Relaxed surfaces of Sc3InS6 (R3)

Miller indices refer to the conventional cell with roughly a = 6.5 Å, c = 17.7 Å. A slab's termination, or an adsorbate's site, needn't be the most stable one. Unless it was free, the lattice is the bulk crystal's, which may come from another functional.

A (0001) slab (3 In, 18 S and 9 Sc atoms), relaxed in r2SCAN with the first 12 atoms held:
30
Lattice="6.4952 0 0 -3.2476 5.625 0 0 0 31.9086" pbc="T T F"
Sc 0 0 12.708
In 0 3.75 13.325
S 4.515 0.06 14.427
S 1.042 1.685 14.427
S 4.185 3.88 14.427
Sc 3.248 1.875 15.732
Sc 0 0 16.158
S 2.245 0.123 17.358
S 5.266 1.883 17.358
S 2.231 3.619 17.358
Sc 0 3.75 18.583
In 3.248 1.875 19.201
S 4.142 0.075 8.481
S 1.241 2 8.481
S 4.359 3.55 8.481
In 0 0 9.045
Sc 0 3.75 9.803
Sc 3.248 1.875 10.049
S -1.007 1.952 11.471
S 2.06 3.777 11.471
S -1.054 5.521 11.471
S 1.027 1.987 20.435
S -2.04 3.742 20.435
S 1.013 5.521 20.435
Sc 0 0 21.99
Sc 0 3.75 22.201
Sc 3.248 1.875 22.313
S -1.039 1.813 23.354
S 2.197 3.819 23.354
S -1.158 5.618 23.354

A (0001) slab (3 In, 18 S and 9 Sc atoms), relaxed in r2SCAN with the first 15 atoms held:
30
Lattice="6.4952 0 0 -3.2476 5.625 0 0 0 32.1001" pbc="T T F"
Sc 0 0 12.899
Sc 0 3.75 13.325
S 2.019 0.008 14.526
S 5.479 1.744 14.526
S 2.245 3.873 14.526
Sc 3.248 1.875 15.75
In 0 0 16.368
S 4.185 0.13 17.469
S 1.267 1.935 17.469
S 4.29 3.56 17.469
Sc 0 3.75 18.775
Sc 3.248 1.875 19.201
S -1.002 1.998 20.401
S 2.019 3.758 20.401
S -1.016 5.494 20.401
S 2.181 0.001 8.556
S 5.404 1.888 8.556
S 2.158 3.736 8.556
Sc 0 0 9.687
Sc 0 3.75 9.792
In 3.248 1.875 9.851
S 0.933 1.917 11.539
S -2.054 3.858 11.539
S 1.121 5.475 11.539
Sc 0 0 21.893
Sc 3.248 1.875 22.334
In 0 3.75 22.401
S 4.467 0.051 23.406
S 1.058 1.731 23.406
S 4.217 3.843 23.406
